Relaxed structures from a DFT study of these cases:
- a C vacancy with 3 N in place of 3 Si beside it near the interface of SiO2 on the polar faces of 4H-SiC
- a C vacancy near the interface of SiO2 on the polar faces of 4H-SiC

They can include metastable forms and reference structures, such as a clean host or a free molecule. Learned potentials proposed many of the starting structures, and made any amorphous part.

A periodic cell (C90H8N3O63Si117, charge -3), relaxed in r2SCAN:
281
Lattice="11.0972 0 0 -0.4268 11.089 0 -0.8096 0.6209 25.9901" pbc="T T T"
C 4.063 4.616 0.511
C 4.941 1.616 0.649
C 3.172 7.612 0.627
C 7.965 1.024 0.746
C 0.974 5.284 0.731
C 6.157 6.846 0.704
C 8.274 9.017 0.696
C 10.854 0.1 0.762
C 1.891 2.367 0.762
C 10.017 3.035 0.783
C 7.037 3.873 0.78
C 9.185 6.051 0.818
C 0.187 8.275 0.804
C 5.31 9.8 0.784
C 2.323 10.547 0.761
Si 2.756 5.838 1.184
Si 3.632 2.879 1.251
Si 5.742 5.111 1.309
Si 4.879 8.072 1.349
Si 7.036 10.307 1.295
Si 1.465 0.647 1.393
Si 6.603 2.158 1.366
Si 0.609 3.562 1.396
Si 8.74 4.3 1.405
Si -0.223 6.57 1.444
Si 7.855 7.308 1.361
Si 1.9 8.806 1.358
Si 9.987 9.486 1.385
Si 4.042 11.027 1.377
Si 9.636 1.352 1.51
C 2.757 5.832 3.12
C 6.603 2.133 3.243
C 3.63 2.882 3.165
C 5.736 5.095 3.197
C 7.882 7.305 3.234
C 4.883 8.061 3.224
C 1.917 8.796 3.235
C 7.041 10.299 3.203
C 4.046 11.023 3.246
C 1.477 0.654 3.261
C 9.61 1.375 3.337
C 0.622 3.592 3.261
C 8.74 4.336 3.268
C -0.216 6.557 3.288
C 10.008 9.508 3.257
Si 2.346 4.113 3.829
Si 4.457 6.326 3.839
Si 6.176 0.417 3.898
Si 3.196 1.16 3.88
Si 0.221 1.878 3.942
Si 8.302 2.614 3.924
Si 5.323 3.368 3.865
Si 10.449 4.829 3.908
Si 7.447 5.579 3.872
Si 1.503 7.064 3.864
Si 9.589 7.792 3.904
Si 6.599 8.557 3.859
Si 3.617 9.302 3.9
Si 0.629 10.013 3.901
Si 8.738 10.737 3.918
C 5.332 3.362 5.749
C 2.349 4.118 5.713
C 7.454 5.581 5.749
C 4.465 6.327 5.725
C 1.501 7.073 5.741
C 6.602 8.553 5.741
C 6.181 0.407 5.781
C 3.2 1.159 5.762
C 0.218 1.879 5.804
C 8.3 2.61 5.798
C 10.444 4.836 5.774
C 9.595 7.798 5.773
C 3.624 9.311 5.788
C 0.638 10.018 5.78
C 8.742 10.741 5.781
Si 1.509 0.652 6.445
Si 9.596 1.377 6.421
Si 3.625 2.881 6.39
Si 0.652 3.617 6.39
Si 8.729 4.341 6.408
Si 5.743 5.09 6.383
Si 2.764 5.836 6.38
Si -0.205 6.567 6.388
Si 7.875 7.315 6.385
Si 4.892 8.055 6.398
Si 1.926 8.796 6.429
Si 10.031 9.523 6.428
Si 7.033 10.268 6.426
Si 6.583 2.115 6.461
Si 4.054 11.046 6.486
C 3.624 2.894 8.232
C 0.654 3.619 8.245
C 2.752 5.845 8.248
C -0.2 6.569 8.248
C 7.875 7.316 8.243
C 1.532 0.647 8.317
C 9.607 1.372 8.274
C 8.734 4.336 8.283
C 5.747 5.086 8.25
C 4.894 8.046 8.257
C 1.934 8.795 8.307
C 10.044 9.527 8.293
C 7.048 10.27 8.282
C 6.585 2.093 8.351
C 4.078 11.063 8.385
Si 9.174 6.098 8.843
Si 1.949 2.401 8.911
Si 10.066 3.083 8.867
Si 6.992 3.806 8.892
Si 4.016 4.602 8.867
Si 1.065 5.328 8.918
Si 6.168 6.812 8.907
Si 3.209 7.546 8.937
Si 0.227 8.289 8.922
Si 8.325 9.032 8.925
Si 7.912 0.876 8.973
Si 5.345 9.77 8.989
Si 2.418 10.511 9.021
Si -0.601 11.26 8.967
Si 4.845 1.751 9.214
N 8.117 0.715 10.722
C 10.105 3.04 10.718
C 9.178 6.075 10.677
C 2.184 2.501 10.8
C 6.998 3.679 10.785
C 3.963 4.4 10.753
C 1.053 5.311 10.821
C 6.168 6.706 10.782
C 3.233 7.464 10.831
C 0.238 8.253 10.795
C 8.39 8.993 10.796
C 5.504 9.621 10.75
C -0.529 11.289 10.831
C 2.429 10.402 10.907
N 3.663 2.918 10.975
Si 8.777 4.305 11.118
Si 9.651 1.342 11.409
Si 5.705 4.979 11.4
Si -0.243 6.531 11.408
Si 7.887 7.257 11.377
Si 4.941 8.059 11.433
Si 1.942 8.719 11.444
Si 10.097 9.549 11.39
Si 7.065 10.227 11.361
C 6.464 2.497 11.502
Si 0.708 3.576 11.479
Si 2.777 5.733 11.467
Si 1.86 0.73 11.555
N 3.279 11.344 11.783
C 8.748 4.35 12.826
C 6.534 2.242 12.995
C 7.003 10.299 13.248
C 3.832 11.012 13.223
C 5.773 5.066 13.256
C -0.294 6.513 13.309
C 7.881 7.263 13.274
C 1.847 8.756 13.307
C 10.001 9.546 13.259
C 1.453 0.679 13.365
C 9.543 1.44 13.385
C 0.56 3.601 13.432
C 2.764 5.817 13.379
C 4.902 8.052 13.387
Si 6.047 0.469 13.617
Si 8.298 2.871 13.798
Si 7.607 5.428 13.781
Si 9.582 7.803 13.825
Si 5.259 3.408 13.95
Si 10.194 4.768 13.866
Si 4.527 6.296 13.894
Si 1.416 7.039 13.908
Si 6.634 8.547 13.912
Si 0.592 10.032 13.893
Si 8.692 10.781 13.882
Si 0.19 1.855 13.998
C 3.539 2.93 13.966
Si 3.524 9.234 13.956
Si 3.131 1.185 14.098
Si 2.244 4.149 14.139
C 8.686 4.395 15.131
O 5.982 0.648 15.299
H 1.249 7.144 15.354
O 4.775 6.16 15.532
O 9.513 7.939 15.466
O 8.704 10.543 15.53
O 5.761 3.664 15.567
O 6.974 8.594 15.561
O 3.338 8.966 15.612
O 0.559 10.128 15.564
O 2.931 0.802 15.723
O 0.375 1.617 15.685
O 1.743 4.608 15.707
Si 8.477 9.029 16.078
Si 1.447 0.459 16.235
H 8.629 4.42 16.217
Si 5.198 4.889 16.448
Si 6.154 0.818 16.889
Si 3.08 8.265 17.049
H 10.38 1.736 17.055
Si 2.374 5.156 17.073
O 2.474 6.767 17.125
O 7.428 1.768 17.209
O 3.845 4.488 17.268
O 4.877 1.526 17.632
O 6.204 5.348 17.643
O 5.978 10.444 17.593
O 8.782 8.994 17.658
O 4.53 8.186 17.752
O 9.983 1.591 17.933
O 1.079 11.471 17.862
O 2.103 9.118 18.038
Si 8.538 2.149 18.309
O 1.541 4.668 18.389
O 8.603 3.772 18.509
Si 5.577 9.146 18.478
O 8.902 6.488 18.655
Si 8.379 8.014 18.866
O 6.775 8.158 18.942
Si 1.46 10.303 18.92
Si 4.54 2.252 19.036
O 2.971 2.604 19.236
Si 5.818 5.091 19.214
O 5.444 3.53 19.37
Si 8.626 5.09 19.444
Si 1.889 3.717 19.646
O 8.111 1.428 19.712
H 4.756 5.962 19.714
O 0.087 9.932 19.689
O 4.924 9.671 19.855
O 7.161 5.292 20.113
O 2.51 10.67 20.135
O 4.955 1.215 20.204
O 0.515 3.023 20.169
O 9.02 8.564 20.241
O 9.737 4.867 20.601
Si 4.073 10.813 20.579
Si 10.063 9.656 20.803
O 2.442 4.605 20.927
Si 8.642 1.156 21.206
Si -0.556 3.612 21.241
O 9.225 10.97 21.261
O 9.5 2.462 21.666
O 1.052 6.686 21.767
O -0.297 8.997 22.095
O 4.521 10.695 22.141
O 7.34 0.938 22.172
Si 1.629 5.221 22.189
O 0.352 4.222 22.468
Si 0.181 7.621 22.765
Si 5.616 11.515 23.024
O 9.961 6.765 23.209
O 2.494 5.464 23.539
O 5.214 1.544 23.822
O 1.139 7.915 24.045
O 8.827 4.438 24.101
O 4.123 3.685 24.229
O 6.157 10.623 24.247
O 9.763 2.018 24.308
O 5.058 5.982 24.306
O 3.933 8.177 24.269
O 6.672 8.228 24.288
O 2.385 10.107 24.334
O 8.704 10.37 24.333
O 0.002 11.229 24.337
O 2.625 1.573 24.371
Si 9.588 5.851 24.483
Si 3.668 5.153 24.625
Si 4.084 2.187 24.76
Si 5.312 7.499 24.833
Si 2.438 8.553 24.776
Si 7.307 9.664 24.835
Si 1.501 11.31 24.916
Si 9.633 11.616 24.894
Si 8.799 3.102 25.055
O 7.448 2.117 25.329
O -0.092 5.65 25.286
O 8.543 6.738 25.355
H 1.002 3 25.658
H 6.259 4.477 25.676
H -0.637 8.85 25.699
H 4.474 10.435 25.682

A periodic cell (C90H8N3O63Si117, charge +3), relaxed in r2SCAN:
281
Lattice="11.0972 0 0 -0.4268 11.089 0 -0.8096 0.6209 25.9901" pbc="T T T"
C 4.047 4.626 0.52
C 3.156 7.619 0.638
C 7.946 1.036 0.748
C 4.92 1.624 0.656
C 0.958 5.296 0.742
C 6.143 6.856 0.717
C 8.26 9.022 0.711
C 10.835 0.107 0.773
C 1.87 2.375 0.775
C 9.997 3.045 0.8
C 7.017 3.885 0.796
C 9.171 6.063 0.83
C 0.168 8.283 0.822
C 5.29 9.807 0.797
C 2.302 10.554 0.771
Si 3.613 2.889 1.229
Si 2.741 5.847 1.171
Si 6.58 2.168 1.349
Si 5.722 5.125 1.298
Si 4.862 8.075 1.337
Si 1.881 8.811 1.345
Si 7.021 10.314 1.268
Si 1.441 0.652 1.381
Si 0.588 3.573 1.387
Si 8.724 4.313 1.394
Si -0.238 6.579 1.447
Si 7.838 7.316 1.357
Si 9.966 9.495 1.379
Si 4.018 11.034 1.361
Si 9.62 1.358 1.499
C 3.602 2.889 3.18
C 5.712 5.104 3.218
C 2.738 5.836 3.151
C 4.863 8.062 3.24
C 7.018 10.303 3.207
C 1.449 0.658 3.278
C 9.585 1.379 3.35
C 6.578 2.145 3.256
C 0.601 3.6 3.285
C 8.718 4.352 3.284
C -0.235 6.563 3.314
C 7.858 7.311 3.258
C 1.888 8.795 3.252
C 9.982 9.514 3.278
C 4.018 11.025 3.258
Si 3.163 1.168 3.846
Si 5.291 3.382 3.839
Si 2.322 4.119 3.818
Si 4.435 6.332 3.838
Si 6.576 8.566 3.846
Si 6.158 0.418 3.852
Si 0.192 1.884 3.93
Si 8.285 2.627 3.889
Si 10.427 4.836 3.902
Si 7.419 5.587 3.866
Si 1.484 7.062 3.863
Si 9.565 7.795 3.896
Si 3.59 9.293 3.863
Si 0.601 10.015 3.886
Si 8.707 10.742 3.907
C 6.153 0.411 5.768
C 3.162 1.161 5.777
C 0.182 1.881 5.827
C 8.284 2.628 5.793
C 5.289 3.374 5.773
C 2.319 4.119 5.761
C 10.421 4.838 5.799
C 7.419 5.586 5.784
C 4.445 6.332 5.774
C 1.483 7.059 5.784
C 9.567 7.795 5.792
C 6.572 8.564 5.769
C 3.589 9.286 5.782
C 0.604 10.015 5.8
C 8.7 10.747 5.808
Si 6.576 2.134 6.338
Si 4.019 11.007 6.341
Si 1.46 0.646 6.418
Si 9.556 1.382 6.405
Si 3.579 2.885 6.35
Si 0.614 3.616 6.393
Si 8.706 4.357 6.396
Si 5.715 5.099 6.393
Si 2.755 5.832 6.401
Si -0.234 6.568 6.383
Si 7.848 7.324 6.377
Si 4.875 8.062 6.395
Si 1.889 8.787 6.408
Si 9.988 9.518 6.408
Si 6.994 10.275 6.421
C 1.469 0.642 8.338
C 9.544 1.389 8.296
C 6.561 2.126 8.281
C 0.628 3.618 8.285
C 8.702 4.349 8.298
C 5.711 5.081 8.339
C 2.759 5.813 8.34
C -0.226 6.573 8.272
C 7.84 7.332 8.266
C 4.872 8.067 8.315
C 1.9 8.789 8.321
C 9.983 9.525 8.302
C 4.016 11.007 8.296
C 3.565 2.862 8.36
C 6.976 10.297 8.354
Si 4.864 1.631 8.623
Si 9.144 6.12 8.848
Si 10.02 3.103 8.872
Si 6.988 3.82 8.914
Si 4.015 4.569 8.945
Si 1.034 5.339 8.924
Si 6.152 6.83 8.915
Si 3.179 7.551 8.943
Si 0.176 8.298 8.917
Si 8.264 9.055 8.923
Si -0.695 11.25 8.918
Si 7.841 0.942 8.975
Si 1.84 2.369 8.96
Si 5.268 9.794 8.982
Si 2.345 10.508 8.959
N 1.712 2.352 10.736
C 10.052 3.111 10.735
C 9.144 6.148 10.701
C 7.017 3.67 10.816
C 1.052 5.318 10.839
C 6.154 6.8 10.811
C 0.172 8.307 10.81
C 8.208 9.116 10.819
C -0.667 11.268 10.802
C 7.783 1.12 10.934
C 3.188 7.537 10.855
C 5.113 9.862 10.934
C 2.497 10.517 10.892
C 4.017 4.458 10.994
Si 8.764 4.369 11.14
Si 1.499 0.701 11.361
Si 0.613 3.59 11.433
Si -0.268 6.57 11.425
Si 7.867 7.337 11.425
Si 1.887 8.797 11.445
Si 9.976 9.563 11.414
Si 9.596 1.456 11.491
N 6.87 2.278 11.525
Si 5.879 5.054 11.459
Si 2.686 5.885 11.535
Si 4.878 8.052 11.517
Si 6.909 10.387 11.481
N 3.942 10.742 11.535
C 3.747 3.513 11.929
C 8.776 4.387 12.858
C 6.714 2.223 13.086
C 4.02 10.959 13.089
C 1.48 0.733 13.187
C 3.658 3.008 13.181
C 5.873 5.132 13.291
C -0.271 6.562 13.325
C 7.914 7.311 13.311
C 1.877 8.818 13.3
C 10.021 9.596 13.274
C 7.026 10.31 13.342
C 0.593 3.635 13.382
C 2.783 5.908 13.408
C 4.932 8.068 13.437
C 9.62 1.482 13.456
Si 3.185 1.127 13.746
Si 6.169 0.482 13.778
Si 7.694 5.49 13.85
Si 8.415 2.913 13.89
Si 5.498 3.444 13.857
Si 10.222 4.828 13.883
Si 9.61 7.858 13.874
Si 0.63 10.087 13.861
Si 0.261 1.901 14.004
Si 4.581 6.325 13.965
Si 1.404 7.133 13.954
Si 6.676 8.564 14.003
Si 3.555 9.222 14.026
Si 8.738 10.814 13.953
Si 2.164 4.309 14.077
C 8.753 4.431 15.187
O 5.954 0.667 15.378
O 3.065 1.084 15.384
H 1.239 7.194 15.398
O 5.502 3.544 15.485
O 9.569 7.989 15.493
O 0.746 10.292 15.483
O 0.554 1.726 15.636
O 4.831 6.114 15.561
O 7.024 8.599 15.617
O 3.337 8.967 15.636
O 8.749 10.563 15.571
O 1.96 4.471 15.675
Si 1.669 0.607 16.167
Si 8.523 9.055 16.163
H 8.734 4.458 16.273
Si 5.208 4.823 16.486
Si 6.185 0.81 17.004
O 2.505 6.725 17.046
H 10.454 1.812 17.133
Si 2.425 5.119 17.131
Si 3.09 8.246 17.11
O 7.455 1.786 17.218
O 3.887 4.467 17.33
O 6.314 5.185 17.582
O 6.02 10.412 17.612
O 4.877 1.504 17.676
O 8.846 9.013 17.708
O 1.818 0.44 17.751
O 4.55 8.182 17.761
O 10.001 1.495 17.922
O 2.053 9.077 18.018
Si 8.59 2.139 18.341
O 1.532 4.596 18.354
O 8.73 3.765 18.461
Si 5.624 9.111 18.525
O 8.978 6.485 18.633
Si 8.446 7.998 18.909
O 6.831 8.111 18.912
Si 1.517 10.335 18.904
Si 4.566 2.224 19.115
Si 5.917 5.03 19.204
O 3.004 2.606 19.265
O 5.502 3.488 19.385
Si 8.733 5.078 19.428
H 4.86 5.956 19.599
O 0.088 10.091 19.604
O 8.125 1.437 19.723
Si 1.896 3.694 19.685
O 4.98 9.634 19.889
O 7.256 5.254 20.073
O 2.571 10.63 20.107
O 4.996 1.173 20.245
O 0.535 2.981 20.187
O 9.1 8.579 20.246
O 9.826 4.866 20.586
Si 4.117 10.768 20.623
Si -0.976 9.717 20.781
O 2.439 4.64 20.905
Si 8.648 1.163 21.235
Si -0.524 3.595 21.272
O 9.246 10.992 21.259
O 9.493 2.48 21.682
O 1.051 6.696 21.762
O -0.198 9.044 22.035
O 7.345 0.925 22.187
Si 1.635 5.242 22.191
O 4.542 10.65 22.179
O 0.384 4.214 22.486
Si 0.194 7.655 22.747
Si 5.622 11.51 23.05
O 9.963 6.821 23.215
O 2.506 5.492 23.535
O 5.197 1.54 23.82
O 1.131 7.934 24.048
O 8.822 4.475 24.121
O 4.124 3.695 24.245
O 9.742 2.032 24.321
O 5.067 5.985 24.331
O 3.929 8.184 24.284
O 6.671 8.234 24.299
O 8.704 10.365 24.346
O 6.156 10.646 24.299
O -0.013 11.237 24.345
O 2.601 1.595 24.387
O 2.392 10.126 24.355
Si 9.587 5.894 24.477
Si 3.669 5.167 24.613
Si 4.07 2.192 24.745
Si 5.31 7.509 24.828
Si 2.432 8.565 24.766
Si 7.306 9.664 24.835
Si 1.487 11.322 24.908
Si 9.617 11.626 24.886
Si 8.781 3.127 25.049
O 7.425 2.144 25.343
O -0.101 5.663 25.304
O 8.555 6.78 25.377
H 0.976 3.007 25.669
H 6.236 4.496 25.69
H -0.661 8.852 25.716
H 4.449 10.436 25.693

A periodic cell (C90H8N3O63Si117, charge +1), relaxed in r2SCAN:
281
Lattice="11.0972 0 0 -0.4268 11.089 0 -0.8096 0.6209 25.9901" pbc="T T T"
C 4.04 4.637 0.524
C 3.149 7.631 0.647
C 4.919 1.634 0.666
C 6.136 6.867 0.727
C 8.254 9.036 0.721
C 10.83 0.12 0.784
C 7.941 1.049 0.761
C 1.866 2.386 0.785
C 9.993 3.057 0.809
C 7.012 3.896 0.806
C 0.953 5.308 0.752
C 9.166 6.075 0.837
C 0.163 8.296 0.83
C 5.285 9.819 0.808
C 2.298 10.567 0.783
Si 3.609 2.9 1.248
Si 2.736 5.858 1.189
Si 5.715 5.135 1.316
Si 7.014 10.328 1.291
Si 1.438 0.666 1.401
Si 6.575 2.181 1.372
Si 0.585 3.584 1.405
Si 8.718 4.325 1.411
Si 7.832 7.328 1.371
Si 4.856 8.088 1.355
Si 1.876 8.824 1.364
Si 9.961 9.507 1.396
Si 4.014 11.047 1.382
Si 9.614 1.372 1.517
Si -0.244 6.591 1.459
C 3.599 2.901 3.188
C 5.705 5.115 3.226
C 2.733 5.848 3.157
C 4.857 8.076 3.25
C 7.011 10.317 3.219
C 1.446 0.671 3.288
C 6.571 2.157 3.267
C 0.596 3.612 3.292
C 8.712 4.362 3.291
C -0.24 6.575 3.318
C 7.852 7.324 3.263
C 1.885 8.809 3.261
C 9.977 9.527 3.286
C 4.013 11.04 3.27
C 9.578 1.393 3.36
Si 2.319 4.13 3.841
Si 6.15 0.433 3.883
Si 3.161 1.183 3.876
Si 0.187 1.897 3.948
Si 8.275 2.638 3.915
Si 5.285 3.393 3.867
Si 10.421 4.847 3.917
Si 7.414 5.598 3.882
Si 4.43 6.344 3.857
Si 1.479 7.075 3.879
Si 9.56 7.808 3.91
Si 6.57 8.579 3.865
Si 3.585 9.311 3.891
Si 0.597 10.029 3.904
Si 8.701 10.755 3.925
C 6.145 0.425 5.787
C 3.158 1.178 5.792
C 0.176 1.894 5.834
C 8.268 2.636 5.809
C 5.282 3.385 5.785
C 2.317 4.13 5.763
C 10.415 4.85 5.803
C 7.415 5.598 5.785
C 4.44 6.346 5.777
C 1.478 7.074 5.785
C 9.562 7.808 5.796
C 6.568 8.577 5.775
C 3.587 9.31 5.799
C 0.599 10.029 5.806
C 8.694 10.758 5.816
Si 1.46 0.662 6.437
Si 9.548 1.396 6.423
Si 6.554 2.143 6.398
Si 3.578 2.899 6.405
Si 0.613 3.63 6.405
Si 8.699 4.366 6.41
Si 5.71 5.108 6.413
Si 2.749 5.844 6.418
Si -0.237 6.58 6.396
Si 7.843 7.334 6.39
Si 4.867 8.076 6.412
Si 1.887 8.803 6.425
Si 9.983 9.531 6.423
Si 6.986 10.289 6.442
Si 4.014 11.037 6.405
C 1.466 0.656 8.344
C 9.538 1.397 8.302
C 6.534 2.132 8.31
C 3.553 2.889 8.341
C 0.62 3.632 8.285
C 8.698 4.359 8.298
C 5.709 5.092 8.327
C 2.752 5.832 8.329
C -0.23 6.584 8.274
C 7.837 7.341 8.268
C 4.868 8.08 8.317
C 1.895 8.804 8.324
C 9.98 9.534 8.306
C 4.014 11.044 8.332
C 6.972 10.306 8.362
Si 4.824 1.682 8.882
Si 10.015 3.113 8.879
Si 6.979 3.823 8.926
Si 1.038 5.349 8.933
Si 9.141 6.125 8.856
Si 6.146 6.831 8.92
Si 0.175 8.306 8.925
Si 8.259 9.062 8.932
Si -0.694 11.261 8.928
Si 7.827 0.958 8.991
Si 1.845 2.392 8.965
Si 4.008 4.583 8.985
Si 3.173 7.561 8.952
Si 5.256 9.81 8.998
Si 2.35 10.521 8.978
N 1.692 2.36 10.735
C 10.047 3.113 10.734
C 9.146 6.146 10.703
C 7.02 3.672 10.816
C 1.057 5.322 10.838
C 6.152 6.785 10.807
C 3.181 7.544 10.849
C 0.173 8.304 10.811
C 8.211 9.11 10.821
C -0.655 11.264 10.804
C 7.799 1.113 10.94
C 5.118 9.844 10.942
C 2.498 10.516 10.9
C 3.984 4.485 10.962
Si 8.751 4.364 11.141
Si 1.515 0.704 11.366
Si 0.607 3.599 11.436
Si 5.813 5.024 11.435
Si -0.258 6.562 11.423
Si 7.86 7.323 11.422
Si 1.896 8.793 11.445
Si 9.981 9.559 11.414
Si 9.604 1.453 11.489
N 6.908 2.267 11.53
Si 2.747 5.845 11.512
Si 4.878 8.037 11.51
Si 6.911 10.382 11.479
C 3.858 3.191 11.641
N 3.943 10.688 11.552
C 8.784 4.379 12.857
C 6.72 2.217 13.084
C 3.644 2.979 13.127
C 4.023 10.93 13.105
C 1.491 0.719 13.188
C 5.863 5.111 13.273
C -0.265 6.552 13.321
C 7.915 7.299 13.31
C 1.883 8.801 13.3
C 10.027 9.586 13.274
C 7.033 10.301 13.341
C 0.61 3.631 13.373
C 2.795 5.896 13.392
C 4.937 8.05 13.433
C 9.629 1.477 13.451
Si 3.218 1.165 13.708
Si 6.167 0.475 13.762
Si 5.424 3.411 13.791
Si 7.681 5.467 13.835
Si 0.645 10.078 13.849
Si 8.406 2.901 13.881
Si 10.238 4.813 13.874
Si 4.578 6.3 13.941
Si 1.424 7.1 13.937
Si 9.616 7.842 13.864
Si 8.745 10.81 13.94
Si 0.276 1.899 13.986
Si 2.279 4.223 13.995
Si 6.675 8.552 13.99
Si 3.566 9.214 14.013
C 8.758 4.423 15.179
O 5.968 0.642 15.376
O 3.076 1.084 15.367
O 5.482 3.508 15.44
H 1.245 7.177 15.381
O 4.837 6.093 15.549
O 9.571 7.98 15.489
O 0.759 10.277 15.479
O 0.552 1.708 15.631
O 2.031 4.429 15.62
O 7.024 8.596 15.615
O 3.35 8.946 15.636
O 8.753 10.561 15.567
Si 1.691 0.6 16.133
Si 8.526 9.05 16.141
H 8.738 4.454 16.265
Si 5.217 4.78 16.437
Si 6.183 0.801 16.985
O 2.522 6.69 17.042
H 10.437 1.722 17.082
Si 2.45 5.076 17.066
Si 3.091 8.215 17.088
O 7.451 1.779 17.224
O 3.916 4.446 17.335
O 6.333 5.129 17.542
O 6.016 10.412 17.625
O 4.879 1.498 17.667
O 8.848 9.011 17.694
O 1.41 11.51 17.729
O 4.54 8.174 17.778
O 10.006 1.477 17.911
O 2.046 9.039 18.01
Si 8.599 2.127 18.325
O 1.547 4.563 18.302
O 8.749 3.75 18.464
Si 5.625 9.1 18.519
O 8.988 6.479 18.627
Si 8.451 7.994 18.886
O 6.837 8.1 18.903
Si 1.529 10.317 18.871
Si 4.568 2.216 19.101
Si 5.916 5.012 19.152
O 3.006 2.591 19.277
O 5.501 3.477 19.396
Si 8.73 5.071 19.413
H 4.867 5.95 19.538
Si 1.896 3.695 19.646
O 0.104 10.09 19.6
O 8.139 1.436 19.72
O 5.009 9.618 19.904
O 7.247 5.248 20.039
O 2.588 10.606 20.081
O 5.003 1.162 20.231
O 0.531 2.992 20.164
O 9.111 8.573 20.228
O 9.808 4.864 20.592
Si 4.127 10.757 20.608
Si -0.968 9.711 20.764
O 2.428 4.65 20.873
Si 8.656 1.158 21.228
Si -0.523 3.595 21.256
O 9.248 10.98 21.252
O 9.509 2.468 21.681
O 1.049 6.695 21.762
O -0.199 9.039 22.029
O 7.348 0.927 22.183
Si 1.638 5.238 22.173
O 4.539 10.658 22.173
O 0.39 4.21 22.47
Si 0.195 7.655 22.748
Si 5.619 11.518 23.044
O 9.964 6.824 23.22
O 2.513 5.48 23.518
O 5.191 1.548 23.815
O 1.136 7.937 24.045
O 8.822 4.482 24.128
O 9.734 2.043 24.331
O 4.134 3.703 24.258
O 5.058 6.001 24.334
O 3.923 8.2 24.293
O 6.663 8.248 24.311
O 6.153 10.658 24.295
O 2.604 1.603 24.395
O 2.378 10.136 24.363
O 8.699 10.38 24.357
O -0.017 11.256 24.356
Si 9.585 5.902 24.488
Si 3.664 5.173 24.62
Si 4.074 2.2 24.759
Si 5.302 7.521 24.844
Si 2.426 8.576 24.781
Si 7.3 9.679 24.85
Si 1.482 11.336 24.926
Si 9.612 11.639 24.903
Si 8.776 3.138 25.064
O -0.102 5.677 25.31
O 7.418 2.158 25.352
O 8.548 6.787 25.381
H 0.972 3.018 25.679
H 6.23 4.503 25.701
H -0.666 8.867 25.725
H 4.445 10.451 25.704
